Relaxed surfaces of Cu2AgPSe4 (I-42m)

Miller indices refer to the conventional cell with roughly a = 5.8 Å, c = 10.3 Å. A slab's termination, or an adsorbate's site, needn't be the most stable one. Unless it was free, the lattice is the bulk crystal's, which may come from another functional.

A (001) slab (3 Ag, 6 Cu, 3 P and 12 Se atoms), relaxed in r2SCAN:
24
Lattice="5.7887 0 0 0 5.7887 0 0 0 29.9791" pbc="T T F"
Se 3.999 1.545 8.387
Cu 0 2.894 8.359
Se 1.79 4.244 8.387
Ag 0 0 9.644
P 2.894 2.894 9.813
Se 1.595 1.61 11.155
Se 4.194 4.178 11.155
Cu 2.894 0 12.384
Cu 0 2.894 12.399
Se 4.505 1.28 13.632
Se 1.284 4.509 13.632
P 0 0 14.99
Ag 2.894 2.894 14.99
Se 1.284 1.28 16.347
Se 4.505 4.509 16.347
Cu 2.894 0 17.595
Cu 0 2.894 17.581
Se 4.194 1.61 18.824
Se 1.595 4.178 18.824
P 2.894 2.894 20.166
Ag 0 0 20.336
Se 1.79 1.545 21.592
Cu 0 2.894 21.621
Se 3.999 4.244 21.592

A (001) slab (3 Ag, 6 Cu, 3 P and 12 Se atoms), relaxed in r2SCAN with the first 8 atoms held:
24
Lattice="5.7887 0 0 0 5.7887 0 0 0 28.6215" pbc="T T F"
Se 1.282 1.282 12.393
Se 4.507 4.507 12.393
Cu 2.894 0 13.632
Cu 0 2.894 13.632
Se 4.176 1.613 14.871
Se 1.613 4.176 14.871
Ag 0 0 16.228
P 2.894 2.894 16.228
Se 2.037 2.037 7.392
Se 3.752 3.752 7.392
Cu 2.894 0 8.349
Cu 0 2.894 8.349
Se 4.534 1.255 9.67
Se 1.255 4.534 9.67
P 0 0 11.024
Ag 2.894 2.894 11.023
Se 1.611 1.611 17.61
Se 4.177 4.177 17.61
Cu 2.894 0 18.831
Cu 0 2.894 18.831
Se 4.586 1.203 20.11
Se 1.203 4.586 20.11
Ag 2.894 2.894 20.891
P 0 0 21.592

A (101) slab (6 Ag, 12 Cu, 6 P and 24 Se atoms), relaxed in r2SCAN with the first 22 atoms held:
48
Lattice="6.6123 0 0 -1.5446 10.4093 0 0 0 29.5691" pbc="T T F"
Se -0.056 1.821 11.509
Se 2.478 7.026 11.509
Ag 4.078 1.234 12.256
Ag 0 6.438 12.256
Se 3.012 3.546 13.004
Se -1.066 8.751 13.004
Cu 0.772 2.843 13.52
Cu 3.306 8.048 13.52
Se -0.346 4.813 14.326
Se 2.188 10.017 14.326
P 4.078 4.453 14.785
P 0 9.657 14.785
Se 0.478 1.192 15.243
Se 3.012 6.397 15.243
Cu 4.851 0.858 16.049
Cu 0.772 6.062 16.049
Se 4.023 3.054 16.565
Se -0.056 8.259 16.565
Ag 1.545 2.467 17.313
Ag 4.078 7.672 17.313
Se 0.478 4.78 18.061
Se 3.012 9.985 18.061
Se 5.415 2.705 7.904
Se 1.579 7.464 7.94
Ag 6.05 0.369 8.18
Cu 3.515 1.873 9.094
Se 2.047 3.726 9.082
Cu -0.283 6.815 9.119
Se 4.729 8.593 9.237
P 2.487 8.363 9.69
P -0.031 3.276 9.757
Se 1.406 10.344 10.223
Se 5.417 5.112 10.355
Cu 3.084 4.777 10.935
Cu -0.893 10.014 10.91
Cu 4.9 3.97 18.617
Cu 0.86 9.088 18.679
Se 1.308 0.754 19.275
Se 3.684 5.955 19.318
P 5.713 0.565 19.797
P 1.512 5.532 19.899
Cu 2.455 2.439 20.388
Se 0.302 7.44 20.358
Se 4.784 2.482 20.464
Cu 4.516 7.689 20.573
Ag 2.086 8.79 21.35
Se 1.425 4.198 21.579
Se 4.333 9.727 21.695

A (102) slab (6 Ag, 12 Cu, 6 P and 24 Se atoms), relaxed in r2SCAN:
48
Lattice="5.7887 0 0 0 15.5533 0 0 0 24.3734" pbc="T T F"
Se 0.966 3.47 6.992
Se 1.811 7.069 7.099
P 3.093 8.934 7.345
Se 1.582 10.645 7.367
Se 1.329 14.68 7.488
Ag 2.409 1.572 7.878
Cu 2.448 4.931 7.948
Cu 2.5 12.691 8.05
Se 4.616 12.706 9.045
Ag 0.134 6.877 9.076
Cu 0.342 3.014 9.188
Cu 0.103 10.646 9.227
Se 4.572 1.043 9.343
Se 4.255 8.916 9.318
P 0.013 14.67 9.256
Se 4.275 4.726 9.436
Ag 2.86 12.632 10.998
Cu 2.961 0.905 11.121
Se 1.616 2.917 11.232
Se 1.259 14.713 11.182
P 2.965 4.744 11.271
Se 1.665 6.617 11.297
Cu 2.967 8.606 11.311
Se 1.379 10.422 11.251
Se 4.273 4.763 13.122
Cu 0.073 6.579 13.062
Se 4.559 8.567 13.076
P 0.07 10.44 13.102
Se 4.51 12.267 13.141
Se 4.153 0.471 13.191
Cu 0.067 14.279 13.252
Ag 5.754 2.552 13.376
Se 1.38 10.459 14.938
Se 1.677 14.142 15.03
P 2.907 0.514 15.117
Cu 2.997 4.538 15.147
Se 1.36 6.269 15.055
Cu 3.236 12.17 15.185
Se 1.722 2.479 15.328
Ag 3.029 8.307 15.298
Cu 5.395 2.493 16.323
Cu 5.342 10.253 16.425
Ag 5.304 13.613 16.495
Se 4.223 0.504 16.885
Se 4.476 4.539 17.006
P 0.199 6.251 17.028
Se 4.706 8.116 17.275
Se 3.861 11.714 17.382

A (213) slab (5 Ag, 10 Cu, 5 P and 20 Se atoms), relaxed in r2SCAN with the first 14 atoms held:
40
Lattice="6.6123 0 0 2.5338 12.6935 0 0 0 24.4833" pbc="T T F"
P 4.078 7.105 10.545
Se 6.557 11.306 10.662
Cu 7.385 9.085 11.064
Se 0.478 0.791 11.346
Ag 4.078 11.065 11.582
Cu 4.851 0.352 12.1
Se 3.733 2.479 12.055
Se 7.091 4.298 12.264
P 1.545 2.332 12.618
Se 4.023 6.532 12.735
Cu 4.851 4.311 13.137
Se 7.091 8.711 13.42
Ag 1.545 6.291 13.655
Se 3.733 10.399 14.128
Se 5.553 10.858 7.081
Se 8.785 12.312 7.825
Se 6.717 3.524 8.197
Se 3.105 1.45 8.319
Ag 6.139 8.808 8.312
Cu 3.631 10.581 8.472
P 6.646 12.192 8.541
Cu 0.771 1.433 8.977
Se 3.081 5.588 9.268
Ag 4.556 3.348 9.523
Cu 7.467 4.877 9.901
Se 6.328 7.095 10.076
Se 2.982 9.108 10.15
Cu 4.866 8.244 14.209
Se 7.17 12.284 14.369
Cu 4.877 12.309 14.605
Se 1.515 1.79 14.847
P 8.139 10.246 14.77
Ag 5.58 1.811 15.297
Se 4.506 4.094 15.49
Cu 2.198 3.884 15.641
Se 7.675 5.716 16.36
Se 4.633 7.631 16.499
Cu 2.304 7.667 16.536
Se 7.934 9.774 16.849
P 5.426 5.592 17.004
